Relaxed surfaces of HoScCl6 (F222)

Miller indices refer to the conventional cell with roughly a = 7.3 Å, b = 11.0 Å, c = 22.8 Å. A slab's termination, or an adsorbate's site, needn't be the most stable one. Unless it was free, the lattice is the bulk crystal's, which may come from another functional.

A (110) slab with CO added as an adsorbate (1 C, 36 Cl, 6 Ho, 1 O and 6 Sc atoms), relaxed in r2SCAN+rVV10 with the first 26 atoms held:
50
Lattice="6.4737 0 0 0 22.829 0 0 0 24.3469" pbc="T T F"
Cl 5.804 2.683 6.193
Cl 2.098 14.353 6.164
Cl 2.935 19.11 6.417
Cl 6.303 20.646 6.436
Cl 3.153 0.036 6.591
Cl 6.441 17.102 6.559
Sc 1.038 15.304 7.936
Sc 0.925 18.943 7.873
Ho 4.159 20.86 7.912
Ho 4.374 1.895 7.985
Cl 5.315 14.97 9.04
Cl 2.04 17.127 9.224
Cl 2.071 2.253 9.256
Cl 5.389 19.034 9.339
Cl 5.317 22.766 9.35
Cl 2.008 20.629 9.377
Cl 1.994 5.727 9.53
Cl 4.959 7.643 9.47
Cl 1.862 9.253 9.463
Cl 5.2 11.386 9.479
Cl 1.899 13.609 9.55
Cl 5.056 3.804 9.626
Sc 2.944 3.902 10.923
Sc 2.944 7.55 10.923
Ho 6.181 9.435 10.923
Ho 6.181 13.327 10.923
Cl 0.847 3.887 12.266
Cl 3.908 5.727 12.325
Cl 3.995 13.659 12.292
Cl 0.934 7.649 12.384
Cl 4.028 9.25 12.388
Cl 0.678 11.385 12.376
Cl 0.676 22.81 12.439
Cl 3.771 2.179 12.494
Cl 0.55 19.1 12.503
Cl 3.938 20.718 12.476
Cl 3.888 17.199 12.598
Cl 0.588 14.981 12.793
Ho 1.48 1.965 13.91
Sc 4.872 15.37 13.886
Ho 1.774 20.938 13.924
Sc 5.009 19.012 13.958
Cl 2.69 0.115 15.329
C 2.794 3.749 15.318
Cl 5.967 17.155 15.258
Cl 3 19.172 15.413
Cl 6.103 20.709 15.401
Cl 6.185 2.537 15.514
Cl 3.802 14.441 15.666
O 3.253 4.568 15.929

A (110) slab with CO added as an adsorbate (1 C, 36 Cl, 6 Ho, 1 O and 6 Sc atoms), relaxed in r2SCAN+rVV10 with the first 26 atoms held:
50
Lattice="6.4737 0 0 0 22.829 0 0 0 24.3469" pbc="T T F"
Cl 5.804 2.683 6.193
Cl 2.098 14.353 6.164
Cl 2.935 19.11 6.417
Cl 6.303 20.646 6.436
Cl 3.153 0.036 6.591
Cl 6.441 17.102 6.559
Sc 1.038 15.304 7.936
Sc 0.925 18.943 7.873
Ho 4.159 20.86 7.912
Ho 4.374 1.895 7.985
Cl 5.315 14.97 9.04
Cl 2.04 17.127 9.224
Cl 2.071 2.253 9.256
Cl 5.389 19.034 9.339
Cl 5.317 22.766 9.35
Cl 2.008 20.629 9.377
Cl 1.994 5.727 9.53
Cl 4.959 7.643 9.47
Cl 1.862 9.253 9.463
Cl 5.2 11.386 9.479
Cl 1.899 13.609 9.55
Cl 5.056 3.804 9.626
Sc 2.944 3.902 10.923
Sc 2.944 7.55 10.923
Ho 6.181 9.435 10.923
Ho 6.181 13.327 10.923
Cl 0.837 3.781 12.223
Cl 3.892 5.726 12.319
Cl 0.931 7.645 12.378
Cl 4.028 9.252 12.385
Cl 0.699 11.396 12.364
Cl 4.039 13.576 12.41
Cl 0.523 18.953 12.523
Cl 3.876 20.569 12.465
Cl 0.578 22.719 12.483
Cl 3.826 2.245 12.588
Cl 0.649 15.148 12.594
Cl 3.994 17.022 12.63
Ho 1.526 1.852 13.843
Sc 4.957 18.866 13.942
Ho 1.722 20.81 13.929
Sc 5.106 15.159 14.016
Cl 2.748 22.817 15.236
C 3.03 15.265 15.302
Cl 5.858 17.082 15.419
Cl 2.936 19.032 15.408
Cl 6.048 20.596 15.389
Cl 5.608 13.586 15.615
Cl 0.116 2.646 15.65
O 2.173 15.27 16.025

A (110) slab (36 Cl, 6 Ho and 6 Sc atoms), relaxed in r2SCAN+rVV10 with the first 26 atoms held:
48
Lattice="6.4737 0 0 0 22.829 0 0 0 24.3469" pbc="T T F"
Cl 5.804 2.683 6.193
Cl 2.098 14.353 6.164
Cl 2.935 19.11 6.417
Cl 6.303 20.646 6.436
Cl 3.153 0.036 6.591
Cl 6.441 17.102 6.559
Sc 1.038 15.304 7.936
Sc 0.925 18.943 7.873
Ho 4.159 20.86 7.912
Ho 4.374 1.895 7.985
Cl 5.315 14.97 9.04
Cl 2.04 17.127 9.224
Cl 2.071 2.253 9.256
Cl 5.389 19.034 9.339
Cl 5.317 22.766 9.35
Cl 2.008 20.629 9.377
Cl 1.994 5.727 9.53
Cl 4.959 7.643 9.47
Cl 1.862 9.253 9.463
Cl 5.2 11.386 9.479
Cl 1.899 13.609 9.55
Cl 5.056 3.804 9.626
Sc 2.944 3.902 10.923
Sc 2.944 7.55 10.923
Ho 6.181 9.435 10.923
Ho 6.181 13.327 10.923
Cl 0.831 3.805 12.22
Cl 3.893 5.728 12.319
Cl 3.991 13.601 12.303
Cl 0.93 7.644 12.377
Cl 4.027 9.253 12.384
Cl 0.69 11.385 12.366
Cl 0.514 19.018 12.502
Cl 3.897 20.617 12.46
Cl 0.586 22.756 12.493
Cl 3.82 2.256 12.592
Cl 3.856 17.121 12.622
Cl 0.575 14.966 12.808
Ho 1.513 1.892 13.855
Sc 4.852 15.3 13.912
Ho 1.747 20.846 13.924
Sc 4.98 18.936 13.968
Cl 2.737 0.032 15.242
Cl 5.931 17.096 15.287
Cl 2.97 19.104 15.426
Cl 6.074 20.645 15.398
Cl 0.069 2.658 15.647
Cl 3.771 14.371 15.683
